Relaxed structures from a DFT study of Mg on Ga's site at the As core of the perfect 60° dislocation in GaAs (F-43m)

They can include metastable forms and reference structures, such as a clean host or a free molecule. Learned potentials proposed many of the starting structures, and made any amorphous part.

The defect in the dipole's cell (As288Ga287Mg, charge -1), relaxed in r2SCAN:
576
Lattice="18.9511 -19.7375 -0.8986 22.6495 19.7375 0.508 0 0 16.0337" pbc="T T T"
As 24.825 -0.43 -0.232
As 23.016 -3.704 0.012
Ga 18.338 -2.88 -0.003
Ga 25.322 -2.867 0.014
Ga 23.183 -6.168 0.142
As 16.104 -3.757 0.083
As 20.615 -16.863 0.223
Ga 22.997 -16.048 0.189
As 23.208 -13.57 0.231
Ga 25.576 -12.734 0.234
As 25.604 -10.246 0.245
Ga 20.937 -9.457 0.221
As 20.879 -6.994 0.162
As 27.96 -6.912 0.208
Ga 16.273 -6.197 0.221
As 30.336 -3.427 0.189
Ga 16.122 -16.039 0.268
As 16.281 -13.585 0.326
Ga 18.589 -12.747 0.264
As 18.631 -10.289 0.265
Ga 27.956 -9.434 0.269
Ga 30.3 -5.985 0.273
Ga 14.076 -9.483 0.383
As 14.018 -7.062 0.387
Ga 11.647 -3.023 0.412
As 11.14 -0.652 0.374
As 11.79 -10.292 0.509
Ga 32.874 -2.736 0.497
Ga 9.477 -6.369 0.617
As 7.164 -7.05 0.722
As 9.472 -3.989 0.742
As 40.419 -0.439 0.664
As 33.501 -0.316 0.746
Ga 35.912 0.444 0.694
As 36.459 2.866 0.839
Ga 5.181 -2.842 0.875
Ga 1.191 0.44 1.048
Ga 32.138 3.972 1.011
Ga 34.449 7.041 0.959
As 5.729 -0.433 1.059
Ga 8.183 0.364 1.088
As 29.903 3.114 1.148
As 32.134 6.36 1.059
As 8.902 2.742 1.192
As 11.316 5.994 1.244
Ga 27.562 7.08 1.236
Ga 29.817 10.282 1.161
Ga 11.355 3.419 1.294
As 25.314 6.192 1.349
Ga 13.64 6.917 1.325
As 13.658 9.446 1.273
As 27.524 9.498 1.254
Ga 15.999 10.271 1.348
Ga 22.974 10.284 1.348
Ga 25.335 13.594 1.338
Ga 25.445 3.747 1.41
As 18.405 6.153 1.405
Ga 20.709 6.984 1.401
As 20.67 9.445 1.374
As 23.03 12.74 1.378
As 16.063 12.761 1.354
Ga 18.422 13.557 1.397
As 25.51 16.043 1.416
As 14.449 -0.547 1.54
As 16.254 2.834 1.461
As 23.212 2.863 1.502
Ga 18.553 3.686 1.489
As 18.618 16.021 1.459
Ga 20.994 16.863 1.466
As 21.366 -0.438 1.748
Ga 16.675 0.386 1.667
Ga 23.621 0.424 1.729
As 28.275 -0.352 1.771
As 19.523 -3.718 2.023
Ga 21.796 -2.879 1.986
As 26.604 -3.652 2.064
Ga 14.936 -2.93 2.069
Ga 28.947 -2.766 2.121
Ga 30.27 0.908 2.075
Ga 19.521 -16.025 2.229
Ga 22.055 -12.744 2.229
As 22.099 -10.273 2.228
Ga 24.424 -9.438 2.232
As 17.426 -7.017 2.225
As 24.388 -6.964 2.167
Ga 19.704 -6.174 2.158
Ga 26.717 -6.133 2.188
As 17.187 -16.886 2.265
As 19.717 -13.567 2.262
Ga 15.187 -12.733 2.344
As 29.12 -10.319 2.292
Ga 17.491 -9.464 2.274
As 31.475 -6.885 2.307
As 15.205 -10.299 2.373
Ga 12.876 -6.269 2.409
As 12.755 -3.858 2.395
Ga 10.644 -9.523 2.535
Ga 33.851 -6.122 2.454
As 34.011 -3.636 2.507
As 10.618 -7.127 2.594
Ga 36.448 -2.863 2.57
As 36.965 -0.433 2.688
Ga 39.348 0.418 2.678
Ga 6.076 -6.208 2.752
Ga 8.463 -3.11 2.796
Ga 32.57 0.732 2.796
As 6.158 -3.78 2.853
Ga 35.464 3.787 2.864
As 35.544 6.208 2.942
As 2.277 -0.416 3.041
As 33.171 3.088 2.984
As 9.054 -0.752 3.1
Ga 4.664 0.439 3.058
As 5.217 2.865 3.089
Ga 7.697 3.603 3.134
Ga 30.998 7.117 3.086
As 30.967 9.517 3.143
Ga 28.761 3.909 3.169
As 7.764 6.11 3.153
As 28.719 6.315 3.223
Ga 10.141 6.882 3.224
As 12.696 2.7 3.321
As 24.113 9.458 3.345
Ga 12.486 10.317 3.256
Ga 26.395 10.309 3.275
As 26.427 12.742 3.326
Ga 13.152 0.231 3.426
As 26.598 2.919 3.42
Ga 15 3.634 3.431
As 14.881 6.122 3.353
As 21.883 6.162 3.41
Ga 17.204 6.966 3.396
Ga 24.16 7.01 3.358
As 17.18 9.445 3.361
Ga 19.508 10.265 3.379
As 19.572 12.73 3.397
Ga 21.902 13.566 3.392
Ga 24.437 16.892 3.435
As 19.768 2.859 3.519
Ga 22.039 3.706 3.49
As 22.099 16.023 3.458
As 17.903 -0.447 3.718
Ga 20.16 0.413 3.711
Ga 27.044 0.503 3.722
As 24.825 -0.43 3.777
As 23.015 -3.703 4.022
Ga 18.339 -2.881 4.005
Ga 25.321 -2.867 4.023
As 16.105 -3.757 4.091
As 20.65 -16.861 4.214
Ga 23.04 -16.032 4.2
As 23.198 -13.563 4.241
As 25.609 -10.275 4.239
Ga 20.935 -9.458 4.229
As 20.878 -6.995 4.171
As 27.958 -6.92 4.216
Ga 16.273 -6.197 4.229
Ga 23.181 -6.166 4.154
As 30.334 -3.432 4.197
Ga 16.118 -16.038 4.281
As 16.281 -13.584 4.335
Ga 25.566 -12.772 4.253
Ga 18.588 -12.744 4.273
As 18.629 -10.288 4.275
Ga 27.955 -9.444 4.277
Ga 30.298 -5.992 4.281
Ga 14.075 -9.484 4.391
As 14.018 -7.063 4.395
Ga 11.651 -3.027 4.422
As 11.144 -0.655 4.392
As 11.79 -10.293 4.516
Ga 32.872 -2.739 4.505
Ga 9.481 -6.379 4.629
As 7.165 -7.052 4.731
As 40.428 -0.438 4.67
Ga 35.91 0.443 4.704
As 9.479 -4.001 4.754
As 33.499 -0.318 4.755
Ga 5.175 -2.853 4.882
As 36.456 2.866 4.85
Ga 1.205 0.441 5.05
Ga 32.136 3.972 5.018
Ga 34.448 7.041 4.967
As 5.711 -0.438 5.075
Ga 8.143 0.328 5.073
As 32.133 6.359 5.067
As 8.827 2.742 5.162
As 29.9 3.113 5.156
Ga 27.562 7.079 5.245
Ga 29.817 10.28 5.17
Ga 11.363 3.444 5.274
As 11.317 5.999 5.256
Ga 13.651 6.917 5.333
As 13.657 9.443 5.282
As 27.524 9.497 5.263
Ga 25.334 13.592 5.347
Ga 25.446 3.747 5.418
As 18.407 6.153 5.414
As 25.314 6.191 5.358
Ga 20.711 6.984 5.41
As 20.67 9.446 5.383
Ga 16 10.27 5.356
Ga 22.974 10.284 5.357
As 23.029 12.74 5.387
As 16.063 12.76 5.362
Ga 18.423 13.557 5.404
As 25.505 16.042 5.426
As 16.265 2.833 5.474
As 23.213 2.863 5.51
Ga 18.561 3.687 5.501
As 18.621 16.021 5.466
Ga 20.997 16.864 5.473
As 14.454 -0.549 5.551
Ga 16.68 0.384 5.676
Ga 23.621 0.424 5.737
As 21.366 -0.437 5.756
As 28.274 -0.354 5.779
As 19.523 -3.719 6.032
Ga 21.795 -2.877 5.994
As 26.603 -3.656 6.071
Ga 14.939 -2.933 6.079
Ga 28.945 -2.769 6.129
Ga 30.268 0.907 6.082
Ga 19.546 -16.027 6.228
Ga 22.052 -12.742 6.249
As 22.099 -10.273 6.237
Ga 24.43 -9.457 6.235
As 17.425 -7.016 6.234
As 24.39 -6.977 6.17
Ga 19.703 -6.174 6.167
Ga 26.716 -6.138 6.195
As 17.203 -16.885 6.266
As 19.717 -13.568 6.27
As 29.119 -10.322 6.303
Ga 17.489 -9.462 6.283
As 31.475 -6.887 6.316
Ga 15.186 -12.732 6.353
As 15.204 -10.298 6.381
Ga 12.877 -6.271 6.418
As 12.758 -3.859 6.405
Ga 10.646 -9.529 6.545
Ga 33.851 -6.123 6.462
As 34.012 -3.637 6.515
As 10.622 -7.134 6.603
Ga 36.45 -2.863 6.577
As 36.969 -0.434 6.694
Ga 39.355 0.419 6.683
Ga 6.078 -6.207 6.759
Ga 8.466 -3.102 6.796
Ga 32.568 0.732 6.804
As 6.161 -3.777 6.861
Ga 35.458 3.789 6.871
As 33.167 3.088 6.992
As 35.542 6.21 6.951
As 9.051 -0.736 7.099
As 2.273 -0.415 7.051
Ga 4.657 0.437 7.081
As 5.206 2.864 7.113
Ga 7.659 3.615 7.145
Ga 30.998 7.116 7.095
Ga 28.761 3.908 7.178
As 7.762 6.11 7.171
As 28.718 6.314 7.232
Ga 10.142 6.881 7.242
As 30.968 9.516 7.151
As 12.676 2.701 7.316
Ga 12.486 10.315 7.267
Ga 26.396 10.309 7.283
As 26.428 12.743 7.334
Ga 13.151 0.23 7.43
As 26.598 2.918 7.429
Ga 14.993 3.633 7.431
As 14.881 6.12 7.363
As 21.884 6.162 7.419
Ga 17.206 6.965 7.405
Ga 24.161 7.011 7.366
As 17.179 9.444 7.369
As 24.114 9.459 7.353
Ga 19.508 10.264 7.387
As 19.572 12.73 7.406
Ga 21.901 13.566 7.401
Ga 24.436 16.892 7.446
As 19.774 2.859 7.528
Ga 22.044 3.706 7.499
As 22.098 16.023 7.467
As 17.905 -0.448 7.727
Ga 20.162 0.412 7.72
Ga 27.044 0.503 7.73
As 24.825 -0.43 7.785
As 23.016 -3.704 8.027
Ga 18.341 -2.882 8.014
Ga 25.321 -2.867 8.03
As 16.106 -3.759 8.101
As 20.648 -16.862 8.227
Ga 23.038 -16.033 8.232
As 25.609 -10.276 8.25
Ga 20.935 -9.458 8.24
As 20.878 -6.995 8.179
As 27.958 -6.921 8.224
Ga 16.274 -6.198 8.239
Ga 23.182 -6.167 8.155
As 30.334 -3.433 8.205
Ga 16.118 -16.038 8.279
As 16.281 -13.584 8.341
As 23.198 -13.563 8.255
Ga 25.566 -12.774 8.279
Ga 18.589 -12.744 8.282
As 18.628 -10.288 8.282
Ga 27.955 -9.444 8.29
Ga 30.298 -5.992 8.289
Ga 14.075 -9.484 8.402
As 14.018 -7.063 8.405
Ga 11.65 -3.025 8.429
As 11.142 -0.651 8.395
As 11.79 -10.292 8.528
Ga 32.872 -2.739 8.512
Ga 9.481 -6.379 8.632
As 7.165 -7.052 8.739
As 40.427 -0.438 8.679
Ga 35.91 0.443 8.708
As 9.478 -4.001 8.753
As 33.498 -0.318 8.762
Ga 5.176 -2.854 8.892
As 36.456 2.865 8.852
Ga 32.136 3.973 9.028
Ga 34.448 7.041 8.977
As 5.711 -0.44 9.089
Ga 8.142 0.327 9.082
Ga 1.203 0.441 9.065
As 8.827 2.741 9.137
As 32.133 6.36 9.076
As 29.901 3.114 9.166
Ga 29.817 10.28 9.178
Ga 11.362 3.443 9.281
As 11.317 5.998 9.271
Ga 13.65 6.917 9.344
Ga 27.562 7.079 9.253
As 13.657 9.443 9.293
As 27.524 9.497 9.271
Ga 25.446 3.747 9.428
As 18.407 6.153 9.424
As 25.315 6.191 9.367
Ga 20.711 6.984 9.418
As 20.67 9.445 9.391
Ga 15.999 10.27 9.365
Ga 22.974 10.284 9.365
As 23.029 12.74 9.395
As 16.062 12.76 9.371
Ga 18.423 13.557 9.413
Ga 25.334 13.592 9.355
As 25.506 16.042 9.435
As 16.265 2.833 9.475
As 23.213 2.863 9.52
Ga 18.561 3.687 9.505
As 18.62 16.021 9.475
Ga 20.997 16.864 9.482
As 14.452 -0.549 9.558
Ga 16.679 0.384 9.682
Ga 23.622 0.423 9.746
As 21.367 -0.439 9.766
As 28.275 -0.352 9.788
As 19.523 -3.719 10.041
Ga 21.797 -2.88 10.003
As 26.604 -3.653 10.079
Ga 14.937 -2.932 10.086
Ga 28.947 -2.766 10.137
Ga 30.269 0.908 10.091
Ga 19.52 -16.025 10.228
As 22.099 -10.273 10.245
Ga 24.425 -9.44 10.237
As 17.427 -7.017 10.243
As 24.388 -6.965 10.174
Ga 19.704 -6.174 10.175
Ga 26.717 -6.133 10.202
As 17.187 -16.886 10.269
As 19.717 -13.567 10.277
Ga 22.056 -12.744 10.268
As 29.119 -10.32 10.313
Ga 17.491 -9.464 10.293
As 31.475 -6.886 10.324
Ga 15.187 -12.733 10.361
As 15.205 -10.299 10.39
Ga 12.875 -6.269 10.426
As 12.755 -3.857 10.413
Ga 33.851 -6.122 10.471
As 34.011 -3.637 10.523
Ga 10.644 -9.523 10.555
As 10.618 -7.126 10.614
Ga 36.448 -2.864 10.585
As 36.964 -0.434 10.701
Ga 39.347 0.418 10.689
Ga 6.076 -6.208 10.768
Ga 8.468 -3.114 10.798
Ga 32.569 0.732 10.812
As 6.16 -3.78 10.869
Ga 35.464 3.787 10.879
As 33.171 3.088 11
As 35.544 6.208 10.959
As 9.049 -0.756 11.094
As 2.276 -0.416 11.061
Ga 4.662 0.439 11.101
As 5.214 2.864 11.134
Ga 30.998 7.117 11.104
Ga 7.695 3.6 11.155
Ga 28.761 3.91 11.187
As 7.763 6.107 11.19
As 28.719 6.316 11.241
As 30.968 9.517 11.16
As 12.694 2.704 11.316
Ga 10.139 6.881 11.261
Ga 12.485 10.316 11.278
Ga 26.395 10.308 11.292
As 26.427 12.742 11.342
Ga 13.15 0.235 11.437
As 26.598 2.919 11.438
Ga 15 3.634 11.434
As 14.88 6.122 11.373
As 21.883 6.161 11.427
Ga 17.204 6.966 11.414
Ga 24.161 7.01 11.375
As 17.18 9.445 11.378
As 24.114 9.458 11.362
Ga 19.508 10.265 11.395
As 19.572 12.73 11.414
Ga 21.902 13.566 11.41
As 19.768 2.859 11.537
Ga 22.04 3.705 11.508
As 22.099 16.023 11.475
Ga 24.436 16.892 11.457
As 17.902 -0.447 11.736
Ga 20.16 0.412 11.728
Ga 27.045 0.503 11.739
As 24.826 -0.43 11.794
As 23.017 -3.705 12.037
Ga 18.339 -2.881 12.022
Ga 25.322 -2.867 12.039
As 16.104 -3.757 12.11
As 20.614 -16.862 12.219
Ga 22.995 -16.047 12.243
As 25.605 -10.248 12.244
Ga 20.937 -9.457 12.249
As 20.879 -6.994 12.188
As 27.96 -6.912 12.231
Ga 16.273 -6.197 12.247
Ga 23.183 -6.169 12.167
As 30.336 -3.428 12.213
Ga 16.122 -16.039 12.292
As 23.209 -13.569 12.265
Ga 18.589 -12.747 12.291
Ga 25.578 -12.736 12.299
As 18.631 -10.29 12.291
Ga 27.957 -9.433 12.298
Ga 30.3 -5.985 12.296
As 16.281 -13.585 12.351
Ga 14.076 -9.483 12.409
As 14.017 -7.062 12.412
Ga 11.647 -3.022 12.437
As 11.138 -0.651 12.394
As 11.79 -10.292 12.535
Ga 32.874 -2.736 12.521
Ga 9.478 -6.37 12.646
As 7.164 -7.05 12.748
As 40.419 -0.439 12.684
Ga 35.912 0.444 12.718
As 9.472 -3.99 12.771
As 33.5 -0.316 12.771
Ga 5.179 -2.844 12.899
As 36.459 2.865 12.863
Ga 32.138 3.972 13.036
Ga 34.449 7.041 12.985
As 5.722 -0.438 13.105
Ga 8.173 0.347 13.067
Ga 1.191 0.44 13.066
As 8.883 2.719 13.106
As 32.134 6.36 13.084
As 29.903 3.114 13.174
Ga 29.817 10.282 13.187
Ga 11.343 3.419 13.26
As 11.312 5.992 13.283
Ga 27.562 7.08 13.262
As 13.657 9.444 13.302
As 27.524 9.498 13.28
Ga 25.445 3.747 13.436
As 18.405 6.153 13.432
As 25.314 6.191 13.375
Ga 13.638 6.915 13.352
Ga 20.709 6.984 13.426
As 20.67 9.445 13.4
Ga 15.998 10.27 13.373
Ga 22.974 10.284 13.374
As 23.03 12.739 13.404
As 16.063 12.76 13.379
Ga 18.422 13.557 13.421
Ga 25.335 13.593 13.363
As 25.508 16.042 13.444
As 16.255 2.834 13.489
As 23.212 2.863 13.528
Ga 18.554 3.686 13.516
As 18.618 16.02 13.483
Ga 20.993 16.863 13.489
As 14.447 -0.545 13.568
Ga 16.674 0.386 13.69
As 21.366 -0.438 13.774
As 28.276 -0.352 13.797
Ga 23.621 0.424 13.754
As 19.523 -3.718 14.049
Ga 21.796 -2.879 14.011
As 26.604 -3.652 14.088
Ga 14.934 -2.929 14.095
Ga 28.947 -2.765 14.146
Ga 30.27 0.908 14.1
Ga 19.533 -16.028 14.246
As 24.39 -6.97 14.187
Ga 19.704 -6.173 14.183
Ga 26.718 -6.133 14.212
As 17.194 -16.886 14.284
As 19.719 -13.569 14.286
Ga 22.057 -12.744 14.265
As 22.102 -10.273 14.254
As 29.137 -10.292 14.319
Ga 17.492 -9.464 14.3
Ga 24.431 -9.448 14.251
As 17.426 -7.017 14.251
As 31.482 -6.871 14.332
Ga 15.187 -12.733 14.37
As 15.206 -10.299 14.398
Ga 12.875 -6.268 14.434
As 12.753 -3.857 14.42
Ga 33.857 -6.115 14.479
As 34.015 -3.631 14.532
Ga 10.644 -9.524 14.562
As 10.618 -7.127 14.621
Ga 36.45 -2.861 14.595
As 36.967 -0.432 14.711
Ga 39.351 0.419 14.701
Ga 6.077 -6.203 14.777
Ga 8.461 -3.084 14.817
Ga 32.57 0.733 14.821
As 6.16 -3.775 14.878
Ga 35.464 3.787 14.888
As 33.171 3.088 15.009
As 35.544 6.209 14.967
As 9.046 -0.718 15.118
As 2.242 -0.436 15.068
Ga 4.603 0.419 15.097
As 5.104 2.801 15.126
Ga 30.998 7.117 15.112
Mg 7.619 3.61 15.161
Ga 28.762 3.909 15.195
As 7.779 6.192 15.19
As 28.719 6.315 15.249
As 30.968 9.517 15.168
As 12.661 2.706 15.333
Ga 10.128 6.92 15.259
Ga 12.494 10.337 15.283
Ga 26.395 10.31 15.3
Ga 13.145 0.244 15.448
As 26.598 2.919 15.446
Ga 14.976 3.631 15.446
As 14.875 6.12 15.379
As 21.883 6.162 15.435
Ga 17.2 6.964 15.422
Ga 24.16 7.011 15.383
As 17.178 9.443 15.386
As 24.114 9.459 15.37
Ga 19.505 10.262 15.404
As 19.569 12.728 15.422
As 26.428 12.744 15.35
Ga 21.898 13.562 15.418
As 19.768 2.859 15.545
Ga 22.039 3.706 15.516
As 22.089 16.017 15.484
Ga 24.423 16.879 15.463
As 17.901 -0.446 15.743
Ga 20.159 0.412 15.736
Ga 27.044 0.503 15.748
